Relaxed point defects in Zn2InAgS4 (I-4)

Each is one defect in a periodic cell, named by the atoms that it adds and removes. Nearby atoms may have rearranged, and its site needn't be the most stable one. Unless it was free, the lattice is the bulk crystal's, which may come from another functional.

S in place of one Zn atom (Ag6In6S25Zn11, charge +1, atomic moments summing to 0.7 μB), loosely relaxed in r2SCAN+rVV10:
48
Lattice="2.7923 -8.377 -5.5341 2.7923 8.377 -5.5341 8.377 -2.7923 5.5341" pbc="T T T"
S 5.499 -0.022 -10.653
Zn 5.741 -2.879 -8.173
Zn 5.446 2.837 -8.214
S 4.225 -4.082 -6.899
S 7.018 -1.522 -6.849
S 4.176 1.539 -6.835
In 5.583 -5.663 -5.585
Zn 2.807 -2.811 -5.523
Zn 8.367 -2.831 -5.471
In 5.61 0.014 -5.504
Zn 2.776 2.825 -5.475
Zn 8.338 2.788 -5.533
S 7.06 -4.274 -4.162
S 4.086 -1.405 -4.2
S 9.632 -1.368 -4.167
S 4.084 4.256 -4.186
S 7.117 1.397 -4.125
S 3.941 -7.131 -3.973
S 12.74 -4.135 -3.893
Zn 8.367 -5.586 -2.769
Zn 2.817 -0.051 -2.827
Zn 8.405 0.029 -2.765
Ag 5.715 -8.444 -2.727
Ag 5.605 -2.777 -2.743
Ag 5.579 2.83 -2.731
Ag 11.041 -2.721 -2.634
S 9.666 -9.757 -1.623
S 1.454 -1.399 -1.612
S 6.969 -6.8 -1.385
S 4.179 -4.374 -1.432
S 7.045 -1.248 -1.397
S 4.163 1.222 -1.403
S 9.786 1.297 -1.361
S 7.017 4.392 -1.373
S 9.731 -4.372 -1.342
In 8.333 -8.418 -0.107
In 2.794 -2.78 -0.137
In 8.391 2.848 -0.074
In 8.367 -2.798 0.013
Zn 5.639 0.008 -0.039
S 4.302 -1.402 1.25
S 9.93 -7.102 1.28
S 6.79 -4.162 1.341
S 6.862 1.496 1.32
S 9.933 -1.436 1.359
Ag 8.36 -5.669 2.583
Zn 5.534 -2.741 2.68
Ag 8.427 0.071 2.652

S in place of one In atom (Ag6In5S25Zn12, charge +1), loosely relaxed in r2SCAN+rVV10:
48
Lattice="2.7923 -8.377 -5.5341 2.7923 8.377 -5.5341 8.377 -2.7923 5.5341" pbc="T T T"
Zn 5.631 -2.776 -8.289
Zn 5.54 2.799 -8.316
Ag 8.311 -0.049 -8.229
S 4.263 -4.051 -6.911
S 4.104 1.697 -6.922
S 7.051 -1.624 -6.816
Zn 2.854 -2.769 -5.624
S 5.617 -0.062 -5.56
In 5.59 -5.585 -5.479
Zn 8.462 -2.897 -5.494
S 4.269 -1.175 -4.267
S 6.885 1.067 -4.327
S 12.732 -4.211 -4.151
S 9.666 -1.39 -4.169
S 4.043 4.22 -4.187
S 4.034 -6.971 -4.147
S 7.131 -4.212 -4.109
Ag 5.604 2.722 -2.883
Ag 5.558 -2.735 -2.794
Zn 8.351 5.587 -2.753
Zn 8.385 -5.594 -2.731
Ag 11.245 -2.747 -2.71
Zn 8.367 -0.161 -2.726
Zn 2.825 0.133 -2.739
S 9.655 1.293 -1.454
S 9.736 -9.932 -1.355
S 6.991 -6.86 -1.359
S 4.136 -4.287 -1.418
S 9.764 -4.302 -1.369
S 1.462 -1.232 -1.44
S 6.991 4.25 -1.428
S 6.969 -1.288 -1.302
S 4.214 1.293 -1.33
Zn 5.555 -5.547 -0.123
In 8.424 -8.347 0.029
In 2.783 -2.76 -0.004
Zn 0.023 -0.016 -0.017
Zn 11.077 0.08 -0.045
In 8.371 2.797 0.028
In 8.354 -2.849 0.057
Zn 5.585 0.015 0.07
S 9.98 -6.912 1.346
S 6.747 -4.227 1.374
S 4.298 -1.4 1.41
S 9.908 -1.416 1.36
S 6.855 1.416 1.42
Ag 8.377 -5.568 2.76
Ag 8.39 -0.021 2.813

Ag in place of one S atom (Ag7In6S23Zn12, charge +1), loosely relaxed in r2SCAN+rVV10:
48
Lattice="2.7923 -8.377 -5.5341 2.7923 8.377 -5.5341 8.377 -2.7923 5.5341" pbc="T T T"
Zn 5.59 -2.825 -8.301
Ag 8.271 0 -8.171
S 4.142 1.582 -6.959
S 4.204 -4.089 -6.935
S 6.813 -1.497 -6.818
Zn 8.278 -2.889 -5.676
In 5.623 -5.629 -5.616
Zn 2.824 -2.796 -5.586
Zn 13.94 -2.805 -5.511
Zn 2.862 2.854 -5.468
In 5.525 5.623 -5.47
In 5.467 0.204 -5.342
Ag 8.04 0.765 -4.848
S 4.073 -6.966 -4.197
S 7.104 -4.238 -4.18
S 12.677 -4.239 -4.165
S 3.969 -1.372 -4.16
S 9.534 -1.33 -4.243
S 4.198 4.108 -4.03
Ag 6.106 2.204 -3.358
Ag 5.587 -2.753 -2.863
Zn 2.8 -5.622 -2.799
Zn 8.38 -5.561 -2.789
Ag 11.133 -2.777 -2.798
Zn 2.805 0.01 -2.713
Zn 8.259 5.588 -2.731
Zn 8.506 -0.198 -2.432
S 4.299 1.315 -1.498
S 6.872 4.147 -1.541
S 9.689 -9.963 -1.354
S 9.727 -4.32 -1.375
S 4.089 -4.228 -1.43
S 1.398 -1.237 -1.356
S 6.967 -6.808 -1.302
S 6.955 -1.339 -1.293
S 9.777 1.29 -1.314
Zn 5.688 -5.167 -0.174
In 8.466 -8.355 0.017
Zn 5.526 0.025 0.013
In 8.297 2.816 0.002
In 8.448 -2.785 0.085
S 9.948 -6.975 1.374
S 6.846 -4.115 1.447
S 4.275 -1.363 1.415
S 9.955 -1.378 1.411
S 6.816 1.394 1.397
Ag 8.402 -5.598 2.763
Ag 8.331 -0.048 2.801

Ag in place of one S atom (Ag7In6S23Zn12, charge +3), loosely relaxed in r2SCAN+rVV10:
48
Lattice="2.7923 -8.377 -5.5341 2.7923 8.377 -5.5341 8.377 -2.7923 5.5341" pbc="T T T"
Zn 5.468 -2.859 -8.445
S 4.236 -4.026 -6.888
S 6.864 -1.55 -6.934
S 4.158 1.64 -6.926
In 4.964 -0.375 -5.908
In 5.604 -5.621 -5.573
Ag 7.99 0.332 -5.623
Zn 8.316 -2.894 -5.533
Zn 13.931 -2.801 -5.528
Zn 2.785 2.861 -5.466
S 4.052 -6.968 -4.199
S 9.541 -1.266 -4.215
S 4.089 4.24 -4.173
S 7.087 -4.229 -4.142
S 12.628 -4.148 -4.141
S 3.987 -1.506 -4.046
Ag 5.611 -8.355 -2.903
Zn 2.871 -5.628 -2.801
Zn 8.467 -5.533 -2.845
Ag 11.092 -2.746 -2.709
Zn 2.773 0.002 -2.749
Ag 5.567 -2.908 -2.65
Ag 5.368 3.01 -2.494
Zn 8.673 -0.29 -2.359
S 9.775 -9.905 -1.382
S 7.074 -6.802 -1.355
S 4.205 1.202 -1.393
S 7.026 4.384 -1.374
S 4.086 -4.389 -1.278
S 9.748 -4.335 -1.327
S 6.988 -1.327 -1.319
S 1.405 -1.217 -1.349
S 9.786 1.341 -1.332
Zn 5.955 -5.106 -0.306
In 8.528 -8.359 0.02
Zn 11.12 -5.676 0.023
In 2.791 -2.699 0.02
Zn 5.613 0.023 0.019
In 8.327 2.818 0.028
In 8.441 -2.778 0.114
S 4.372 -1.399 1.371
S 9.97 -1.378 1.409
S 6.87 1.395 1.393
S 9.936 -7.011 1.462
S 6.891 -4.143 1.475
Ag 8.451 -5.568 2.803
Zn 5.583 -2.73 2.774
Ag 8.422 0.015 2.812

Ag in place of one S atom (Ag7In6S23Zn12, charge -1), loosely relaxed in r2SCAN+rVV10:
48
Lattice="2.7923 -8.377 -5.5341 2.7923 8.377 -5.5341 8.377 -2.7923 5.5341" pbc="T T T"
Zn 5.635 -2.874 -8.348
Ag 8.296 0.04 -8.127
S 4.189 -4.103 -6.977
S 4.15 1.551 -7.02
S 6.826 -1.56 -6.902
In 5.608 -5.658 -5.66
Zn 8.273 -2.904 -5.715
Zn 13.905 -2.75 -5.488
In 11.083 0.048 -5.463
Zn 2.971 2.806 -5.483
In 5.551 5.631 -5.504
In 5.457 0.119 -5.261
Zn 8.266 3.088 -5.298
Ag 8.102 0.678 -4.781
S 4.064 -6.93 -4.186
S 7.067 -4.257 -4.227
S 12.704 -4.249 -4.161
S 3.839 -1.527 -4.162
S 9.46 -1.451 -4.225
S 4.272 4.093 -4.049
Ag 6.333 2.257 -3.465
Ag 5.59 -2.75 -2.868
Zn 2.791 -5.561 -2.761
Zn 8.318 -5.592 -2.825
Ag 11.134 -2.803 -2.803
Zn 2.815 -0.039 -2.745
Zn 8.294 5.644 -2.731
Zn 8.51 -0.017 -2.429
S 4.309 1.306 -1.545
S 6.911 4.19 -1.537
S 9.696 -4.34 -1.425
S 4.16 -4.24 -1.375
S 9.651 -9.885 -1.304
S 6.951 -6.719 -1.31
S 6.984 -1.281 -1.345
S 1.383 -1.194 -1.317
S 9.871 1.309 -1.219
Zn 11.099 -5.668 -0.088
In 8.475 -2.743 0.032
Zn 5.537 0.033 -0.019
In 8.322 2.837 -0.018
S 9.87 -6.993 1.384
S 10.009 -1.374 1.391
S 4.274 -1.326 1.4
S 6.825 1.407 1.367
S 6.921 -3.988 1.453
Ag 8.366 -5.546 2.779
Ag 8.321 -0.091 2.753

Ag in place of one S atom (Ag7In6S23Zn12, charge +2, atomic moments summing to 0.6 μB), loosely relaxed in r2SCAN+rVV10:
48
Lattice="2.7923 -8.377 -5.5341 2.7923 8.377 -5.5341 8.377 -2.7923 5.5341" pbc="T T T"
Zn 5.59 -0.021 -11.04
Zn 5.517 -2.809 -8.355
Zn 5.593 2.732 -8.322
Ag 8.322 -0.053 -8.218
S 4.231 -4.07 -6.908
S 6.851 -1.574 -6.871
S 4.131 1.571 -6.949
Zn 8.303 -2.888 -5.597
Zn 2.832 -2.804 -5.571
In 5.58 -5.628 -5.538
In 5.392 0.043 -5.474
Ag 8.049 0.484 -5.293
S 9.602 -1.327 -4.253
S 7.093 -4.224 -4.152
S 12.653 -4.189 -4.157
S 4.04 4.229 -4.198
S 4.065 -6.998 -4.145
S 3.986 -1.414 -4.109
Zn 8.45 -5.53 -2.848
Ag 5.53 -2.837 -2.754
Ag 11.109 -2.787 -2.764
Zn 2.741 -0.01 -2.76
Zn 8.587 -0.261 -2.494
Ag 5.33 2.972 -2.54
S 9.783 -9.949 -1.383
S 7.07 -6.834 -1.377
S 4.098 -4.346 -1.351
S 9.741 -4.335 -1.355
S 1.396 -1.251 -1.361
S 6.973 -1.32 -1.352
S 4.169 1.191 -1.375
S 9.756 1.309 -1.396
S 7.018 4.323 -1.401
Zn 5.852 -5.213 -0.262
In 8.56 -8.354 -0.013
In 2.792 -2.732 0.02
Zn 5.592 -0.005 0.028
Zn 11.148 0.035 -0.009
In 8.352 2.79 0.01
In 8.433 -2.78 0.055
S 9.981 -6.979 1.397
S 6.877 -4.148 1.422
S 4.328 -1.391 1.405
S 9.938 -1.378 1.385
S 6.854 1.395 1.375
Ag 8.436 -5.589 2.753
Zn 5.572 -2.764 2.76
Ag 8.387 0 2.793

Ag in place of one Zn atom (Ag7In6S24Zn11, charge -1), relaxed in r2SCAN+rVV10:
48
Lattice="2.7923 -8.377 -5.5341 2.7923 8.377 -5.5341 8.377 -2.7923 5.5341" pbc="T T T"
Zn 5.558 -2.828 -8.293
Ag 8.438 -0.019 -8.243
S 4.23 -4.089 -6.879
S 6.968 -1.567 -6.919
S 4.233 1.56 -6.926
In 5.606 0.001 -5.584
In 5.605 -5.596 -5.481
Zn 2.804 -2.824 -5.537
Zn 8.412 -2.787 -5.544
Ag 13.944 -2.786 -5.516
Zn 2.799 2.783 -5.542
Zn 8.371 2.8 -5.511
S 7.164 -4.181 -4.163
S 4.083 -1.379 -4.213
S 9.63 -1.348 -4.172
S 7.112 1.366 -4.161
S 4.038 4.211 -4.18
S 4.159 -6.903 -4.048
S 12.597 -4.303 -4.047
Zn 2.848 -5.557 -2.768
Zn 8.372 -5.581 -2.768
Ag 5.58 -2.802 -2.773
Zn 2.813 -0.042 -2.795
Zn 8.366 -0.005 -2.764
Ag 11.127 2.733 -2.801
Ag 5.572 2.805 -2.764
Ag 11.129 -2.759 -2.73
S 9.669 -9.816 -1.495
S 1.467 -1.345 -1.51
S 6.998 -1.261 -1.367
S 9.725 1.239 -1.356
S 4.148 1.254 -1.389
S 7.014 4.32 -1.378
S 7.004 -6.793 -1.343
S 4.186 -4.319 -1.342
S 9.737 -4.343 -1.344
In 2.755 -2.779 -0.051
In 8.389 -8.376 -0.037
In 8.365 -2.801 0.021
Zn 5.54 -0.016 -0.017
In 8.362 2.779 0.036
S 4.289 -1.433 1.338
S 9.93 -7.027 1.363
S 6.816 -4.157 1.388
S 9.933 -1.433 1.36
S 6.779 1.4 1.35
Ag 8.405 0.039 2.713
Zn 5.547 -2.762 2.755

Ag in place of one In atom (Ag7In5S24Zn12, charge -2), relaxed in r2SCAN+rVV10:
48
Lattice="2.7923 -8.377 -5.5341 2.7923 8.377 -5.5341 8.377 -2.7923 5.5341" pbc="T T T"
Zn 5.577 -0.001 -11.032
Zn 5.65 -2.782 -8.281
Ag 8.35 -0.021 -8.293
Zn 5.51 2.79 -8.254
S 4.206 -4.037 -6.916
S 6.981 -1.566 -6.938
S 4.204 1.547 -6.917
Zn 8.337 -2.769 -5.607
Zn 2.849 2.75 -5.584
In 5.564 -5.576 -5.536
Zn 2.798 -2.769 -5.501
Ag 5.598 -0.019 -5.485
In 11.126 -0.015 -5.524
Zn 8.362 2.768 -5.488
In 5.593 5.551 -5.529
S 4.029 -6.932 -4.151
S 7.129 -4.216 -4.179
S 9.604 -1.399 -4.172
S 4.046 4.188 -4.172
S 12.706 -4.221 -4.144
S 3.988 -1.415 -4.144
S 7.173 1.411 -4.141
Zn 8.369 -5.58 -2.775
Ag 5.57 -2.761 -2.794
Zn 2.793 -0.07 -2.795
Zn 8.388 0.07 -2.81
Ag 5.611 2.763 -2.777
Ag 11.175 2.788 -2.754
Ag 11.188 -2.751 -2.743
S 9.743 -9.917 -1.362
S 7.004 -6.834 -1.387
S 4.182 -4.334 -1.373
S 9.744 -4.331 -1.39
S 7.035 -1.243 -1.398
S 4.133 1.254 -1.377
S 7.032 4.321 -1.369
S 1.408 -1.256 -1.328
S 9.762 1.257 -1.343
In 8.413 -2.762 -0.015
Zn 5.587 -0.007 -0.049
In 8.398 2.793 -0.002
S 9.886 -7.016 1.343
S 6.876 -4.135 1.358
S 4.35 -1.417 1.35
S 9.925 -1.406 1.385
S 6.827 1.415 1.351
Zn 5.587 -2.799 2.758
Ag 8.375 0.007 2.772

Ag in place of one In atom (Ag7In5S24Zn12, charge -1, atomic moments summing to 0.8 μB), relaxed in r2SCAN+rVV10:
48
Lattice="2.7923 -8.377 -5.5341 2.7923 8.377 -5.5341 8.377 -2.7923 5.5341" pbc="T T T"
Zn 5.589 -0.002 -11.038
Zn 5.647 -2.785 -8.256
Ag 8.333 -0.039 -8.279
Zn 5.541 2.78 -8.242
S 4.206 -4.054 -6.917
S 6.99 -1.576 -6.88
S 4.198 1.543 -6.882
Zn 8.374 -2.812 -5.576
Zn 2.82 2.781 -5.567
In 5.574 -5.587 -5.541
Zn 2.787 -2.81 -5.51
Ag 5.587 -0.016 -5.489
In 11.141 -0.008 -5.53
In 5.582 5.571 -5.529
S 7.12 -4.218 -4.164
S 3.99 -1.405 -4.191
S 9.617 -1.392 -4.164
S 7.165 1.42 -4.201
S 4.052 4.197 -4.161
S 4.038 -6.941 -4.144
S 12.724 -4.217 -4.131
Zn 8.372 -5.586 -2.772
Ag 5.549 -2.746 -2.817
Zn 2.794 -0.047 -2.807
Zn 8.369 0.066 -2.821
Ag 5.624 2.758 -2.791
Ag 11.18 -2.741 -2.747
S 9.742 -9.922 -1.355
S 7 -6.839 -1.388
S 4.185 -4.304 -1.387
S 9.756 -4.338 -1.386
S 1.415 -1.249 -1.354
S 7.016 -1.237 -1.41
S 4.147 1.249 -1.388
S 9.75 1.26 -1.367
S 7.037 4.296 -1.376
Zn 5.601 -5.572 0.021
In 8.406 -2.761 -0.03
Zn 5.578 -0.009 -0.036
In 8.406 2.785 0.022
S 9.894 -7.028 1.375
S 6.87 -4.121 1.357
S 4.331 -1.413 1.37
S 9.918 -1.404 1.373
S 6.823 1.409 1.356
Ag 8.372 -5.574 2.768
Zn 5.584 -2.793 2.766
Ag 8.365 -0.004 2.77

Zn in place of one S atom (Ag6In6S23Zn13, charge +2), relaxed in r2SCAN+rVV10:
48
Lattice="2.7923 -8.377 -5.5341 2.7923 8.377 -5.5341 8.377 -2.7923 5.5341" pbc="T T T"
Zn 5.594 -0.031 -11.029
Zn 5.545 -2.813 -8.371
Zn 5.584 2.741 -8.304
Ag 8.318 -0.093 -8.213
S 4.132 1.566 -6.959
S 4.231 -4.057 -6.922
S 6.842 -1.586 -6.87
Zn 8.238 -2.948 -5.634
Zn 2.87 -2.734 -5.593
In 5.549 -5.637 -5.548
Zn 8.094 0.292 -5.493
In 5.567 0.304 -5.316
S 9.508 -1.241 -4.323
S 12.645 -4.193 -4.156
S 4.036 -1.308 -4.19
S 4.062 4.211 -4.208
S 4.059 -7.003 -4.126
S 7.058 -4.243 -4.141
Zn 8.416 -5.551 -2.858
Ag 5.514 -2.764 -2.814
Zn 2.759 -0.016 -2.776
Ag 11.115 -2.806 -2.726
Zn 8.334 5.612 -2.745
Ag 5.356 2.917 -2.588
Zn 8.629 -0.307 -2.416
S 9.77 -9.958 -1.361
S 4.117 -4.307 -1.388
S 9.686 -4.34 -1.369
S 1.4 -1.242 -1.367
S 4.165 1.189 -1.366
S 9.763 1.315 -1.391
S 7.003 4.29 -1.391
S 7.002 -6.877 -1.298
S 6.969 -1.336 -1.34
Zn 5.804 -5.195 -0.23
In 8.61 -8.342 0.028
In 2.788 -2.737 0.005
Zn 5.588 -0.009 0.028
Zn 11.168 0.03 -0.023
In 8.345 2.773 0.029
In 8.414 -2.79 0.09
S 10.029 -6.941 1.389
S 4.325 -1.401 1.399
S 9.936 -1.374 1.383
S 6.843 1.373 1.398
S 6.853 -4.159 1.454
Ag 8.455 -5.596 2.746
Ag 8.388 -0.02 2.818

Zn in place of one S atom (Ag6In6S23Zn13, charge +4), loosely relaxed in r2SCAN+rVV10:
48
Lattice="2.7923 -8.377 -5.5341 2.7923 8.377 -5.5341 8.377 -2.7923 5.5341" pbc="T T T"
Zn 5.453 -2.894 -8.52
S 4.088 1.664 -6.996
S 4.264 -3.945 -6.87
S 6.856 -1.513 -6.853
Zn 8.452 -0.135 -6.093
In 4.895 -0.301 -5.932
In 5.587 -5.618 -5.594
Zn 8.291 -3.012 -5.458
Zn 2.77 2.863 -5.469
S 9.489 -1.197 -4.287
S 3.981 -6.903 -4.215
S 4.11 4.22 -4.178
S 7.016 -4.256 -4.076
S 12.631 -4.133 -4.14
S 3.988 -1.445 -4.062
Ag 5.508 -8.427 -3.18
Zn 8.432 -5.561 -2.86
Zn 2.858 -5.578 -2.764
Ag 5.521 -2.843 -2.653
Ag 11.059 -2.807 -2.693
Zn 2.761 0.027 -2.736
Zn 8.654 -0.259 -2.357
Ag 5.323 3.044 -2.42
S 9.813 -9.885 -1.378
S 4.202 1.197 -1.362
S 4.108 -4.377 -1.27
S 9.666 -4.346 -1.324
S 6.986 -1.315 -1.337
S 1.429 -1.215 -1.33
S 9.777 1.352 -1.323
S 7.02 4.389 -1.332
S 7.027 -6.856 -1.242
Zn 5.919 -5.108 -0.217
Zn 11.119 -5.607 0.02
In 2.808 -2.711 0.021
Zn 5.633 0.022 0.027
In 8.322 2.803 0.048
Zn 11.15 5.564 -0.002
In 8.679 -8.345 0.088
In 8.412 -2.747 0.13
S 4.417 -1.434 1.385
S 9.963 -1.363 1.418
S 6.867 1.379 1.425
S 9.974 -6.921 1.507
S 6.901 -4.128 1.511
Zn 5.604 -2.739 2.832
Ag 8.43 -5.545 2.854
Ag 8.471 0.059 2.851

Zn in place of one S atom (Ag6In6S23Zn13, charge -2), relaxed in r2SCAN+rVV10:
48
Lattice="2.7923 -8.377 -5.5341 2.7923 8.377 -5.5341 8.377 -2.7923 5.5341" pbc="T T T"
Zn 5.642 -2.865 -8.382
Ag 8.277 0.005 -8.284
S 4.202 -4.083 -6.985
S 6.837 -1.535 -6.983
S 4.143 1.538 -7.036
Zn 8.331 -2.696 -5.696
In 5.574 -5.585 -5.581
Zn 13.928 -2.8 -5.521
In 5.606 5.493 -5.504
In 5.634 0.216 -5.365
Zn 3.024 2.73 -5.407
S 7.166 -4.194 -4.288
S 9.309 -1.092 -4.282
Zn 7.776 1.17 -4.304
S 4.003 -6.913 -4.206
S 3.932 -1.446 -4.237
S 12.677 -4.161 -4.094
S 4.296 4.047 -3.981
Ag 10.939 -2.524 -2.978
Zn 8.513 -5.516 -2.949
Ag 5.653 -2.7 -2.948
Zn 2.709 -5.539 -2.811
Ag 11.107 2.716 -2.758
Zn 8.392 5.506 -2.817
Zn 2.794 -0.151 -2.735
Ag 6.146 2.061 -2.573
Zn 8.039 0.334 -2.112
S 7.126 -6.787 -1.684
S 9.803 -4.265 -1.481
S 4.167 -4.239 -1.534
S 9.674 -9.947 -1.359
S 6.973 4.303 -1.416
S 1.376 -1.335 -1.308
S 4.132 1.168 -1.334
S 6.99 -1.452 -1.202
S 9.932 1.219 -1.121
Zn 5.62 -5.603 -0.276
In 8.238 -8.322 -0.092
Zn 11.138 -5.605 -0.102
In 8.447 2.861 -0.037
In 8.508 -2.868 0.13
Zn 5.569 -0.076 0.053
S 9.84 -7.003 1.259
S 6.864 -4.224 1.324
S 6.939 1.391 1.287
S 4.292 -1.452 1.417
S 10.023 -1.433 1.453
Ag 8.344 -0.1 2.769

Zn in place of one S atom (Ag6In6S23Zn13, charge +1, atomic moments summing to 0.6 μB), relaxed in r2SCAN+rVV10:
48
Lattice="2.7923 -8.377 -5.5341 2.7923 8.377 -5.5341 8.377 -2.7923 5.5341" pbc="T T T"
Zn 5.594 -0.021 -11.034
Zn 5.569 -2.701 -8.286
Zn 5.579 2.777 -8.274
Ag 8.33 -0.067 -8.225
S 4.242 -4.031 -6.921
S 4.148 1.603 -6.91
S 6.858 -1.467 -6.743
Zn 8.265 -2.945 -5.688
Zn 2.862 -2.715 -5.58
In 5.557 -5.611 -5.53
Zn 7.988 0.28 -5.504
In 5.423 0.707 -4.873
S 9.519 -1.241 -4.341
S 7.11 -4.237 -4.164
S 4.032 -1.33 -4.165
S 4.042 -6.98 -4.133
S 12.635 -4.166 -4.149
S 4.046 4.261 -4.132
Zn 8.452 -5.56 -2.855
Ag 5.525 2.648 -2.873
Ag 5.534 -2.787 -2.83
Zn 8.329 5.563 -2.784
Ag 11.122 -2.709 -2.74
Zn 2.751 -0.063 -2.745
Zn 8.639 -0.293 -2.437
S 6.95 4.221 -1.478
S 9.758 -9.991 -1.391
S 7.115 -6.868 -1.438
S 4.18 -4.342 -1.365
S 9.734 -4.303 -1.395
S 6.978 -1.327 -1.351
S 9.777 1.333 -1.406
S 1.389 -1.281 -1.341
S 4.146 1.211 -1.347
Zn 5.625 -5.585 -0.069
In 8.578 -8.331 -0.043
In 2.81 -2.791 -0.004
Zn 5.589 0 0.024
Zn 11.156 0.071 0.001
In 8.353 2.802 -0.004
In 8.378 -2.84 0.075
S 10.016 -6.962 1.357
S 6.789 -4.223 1.383
S 4.324 -1.41 1.382
S 9.932 -1.416 1.374
S 6.889 1.379 1.369
Ag 8.452 -5.566 2.685
Ag 8.41 -0.032 2.823

Zn in place of one S atom (Ag6In6S23Zn13, charge +3, atomic moments summing to 0.7 μB), relaxed in r2SCAN+rVV10:
48
Lattice="2.7923 -8.377 -5.5341 2.7923 8.377 -5.5341 8.377 -2.7923 5.5341" pbc="T T T"
Zn 5.5 -2.848 -8.453
Zn 5.606 2.795 -8.258
S 3.992 1.755 -7.039
S 6.995 -1.627 -6.868
S 4.274 -3.955 -6.843
In 4.673 -0.518 -6.262
Zn 8.441 -0.123 -6.128
In 5.58 -5.614 -5.553
Zn 8.33 -3.042 -5.504
Zn 2.795 -2.76 -5.456
Zn 13.928 -2.803 -5.517
Zn 2.78 2.875 -5.46
S 9.47 -1.164 -4.298
S 3.974 -6.902 -4.176
S 4.103 4.243 -4.165
S 7.056 -4.252 -4.075
S 12.629 -4.137 -4.126
S 4.036 -1.399 -4.024
Ag 5.402 -8.566 -3.217
Zn 8.443 -5.563 -2.839
Ag 10.961 -2.738 -2.789
Ag 5.549 -2.826 -2.67
Zn 2.785 0.012 -2.743
Ag 5.313 3.034 -2.431
Zn 8.675 -0.258 -2.349
S 9.781 -9.873 -1.348
S 4.128 -4.368 -1.282
S 9.672 -4.336 -1.314
S 7.008 -1.311 -1.32
S 1.424 -1.197 -1.31
S 4.19 1.206 -1.329
S 9.779 1.366 -1.317
S 7.058 4.334 -1.348
S 7.02 -6.832 -1.227
Zn 5.916 -5.093 -0.198
In 2.811 -2.723 0.007
Zn 5.652 0.035 0.03
In 8.655 -8.316 0.12
In 8.44 -2.737 0.141
In 8.344 2.788 0.069
S 4.434 -1.438 1.364
S 9.964 -1.342 1.444
S 6.88 1.375 1.448
S 9.997 -6.898 1.494
S 6.92 -4.119 1.521
Zn 5.602 -2.739 2.836
Ag 8.456 -5.55 2.858
Ag 8.472 0.053 2.894

Zn in place of one S atom (Ag6In6S23Zn13, charge -1, atomic moments summing to 0.6 μB), relaxed in r2SCAN+rVV10:
48
Lattice="2.7923 -8.377 -5.5341 2.7923 8.377 -5.5341 8.377 -2.7923 5.5341" pbc="T T T"
Zn 5.632 -2.939 -8.418
Ag 8.295 0.001 -8.316
S 6.887 -1.618 -7.064
S 4.102 1.545 -7.092
S 4.205 -4.1 -6.986
In 5.607 -5.597 -5.601
Zn 8.3 -2.706 -5.623
In 5.651 0.146 -5.646
In 5.565 5.503 -5.496
Zn 2.989 2.694 -5.41
S 4.022 -1.372 -4.284
S 9.289 -1.04 -4.266
Zn 7.639 1.021 -4.345
S 4.025 -6.917 -4.216
S 7.134 -4.2 -4.234
S 12.704 -4.158 -4.07
S 4.302 3.99 -4.004
Ag 10.887 -2.574 -2.989
Zn 8.428 -5.55 -2.871
Ag 5.613 -2.692 -2.895
Zn 2.725 -5.541 -2.839
Zn 2.849 -0.115 -2.753
Ag 11.133 2.717 -2.764
Zn 8.369 5.528 -2.79
Ag 6.269 2.183 -2.55
Zn 8.127 0.366 -2.124
S 7.036 -6.806 -1.549
S 4.146 -4.255 -1.5
S 9.777 -4.288 -1.469
S 9.695 -9.95 -1.356
S 4.21 1.21 -1.385
S 1.41 -1.31 -1.342
S 6.99 4.346 -1.344
S 7.007 -1.401 -1.229
S 9.938 1.278 -1.085
Zn 5.599 -5.512 -0.211
In 8.298 -8.345 -0.061
Zn 11.192 -5.574 -0.103
Zn 5.564 -0.072 0.042
In 8.419 2.869 0.045
Zn 11.157 5.563 0.01
In 8.462 -2.878 0.095
S 9.876 -6.971 1.26
S 6.88 1.397 1.334
S 6.83 -4.236 1.354
S 4.297 -1.46 1.399
S 9.981 -1.469 1.438
Ag 8.344 -0.089 2.757

Zn in place of one Ag atom (Ag5In6S24Zn13, charge +1), relaxed in r2SCAN+rVV10:
48
Lattice="2.7923 -8.377 -5.5341 2.7923 8.377 -5.5341 8.377 -2.7923 5.5341" pbc="T T T"
Zn 5.587 -2.808 -8.286
S 4.191 -4.052 -6.929
S 6.953 -1.517 -6.911
S 4.223 1.535 -6.929
In 5.572 -5.556 -5.541
Zn 8.337 -2.805 -5.544
In 5.56 -0.006 -5.535
In 11.163 0.004 -5.53
Zn 2.814 2.753 -5.525
Zn 8.379 2.807 -5.507
S 4.054 -6.969 -4.202
S 7.119 -4.218 -4.16
S 12.724 -4.247 -4.183
S 4.046 -1.391 -4.164
S 9.595 -1.375 -4.188
S 7.04 1.442 -4.066
S 4.154 4.126 -4.083
Ag 5.592 -8.356 -2.773
Zn 2.809 -5.59 -2.793
Ag 5.591 -2.795 -2.753
Ag 11.172 -2.792 -2.798
Zn 2.816 0.011 -2.795
Zn 5.592 2.781 -2.771
Zn 8.345 5.575 -2.797
Zn 8.36 -5.578 -2.741
Zn 8.397 -0.005 -2.739
S 4.252 1.355 -1.459
S 6.915 4.228 -1.456
S 9.693 -9.96 -1.362
S 4.175 -4.35 -1.372
S 9.753 -4.318 -1.38
S 7.012 -1.253 -1.372
S 1.47 -1.236 -1.367
S 9.792 1.254 -1.36
S 6.981 -6.833 -1.348
Zn 11.15 -5.591 -0.009
In 2.833 -2.791 -0.016
In 8.384 -2.797 0.006
Zn 5.619 0.018 -0.014
In 8.379 2.753 0.008
S 9.917 -7.011 1.371
S 6.842 -4.167 1.388
S 4.338 -1.387 1.352
S 9.913 -1.41 1.388
S 6.825 1.423 1.389
Ag 8.412 -5.566 2.777
Ag 8.331 -0.033 2.793
Zn 8.371 -2.807 5.513
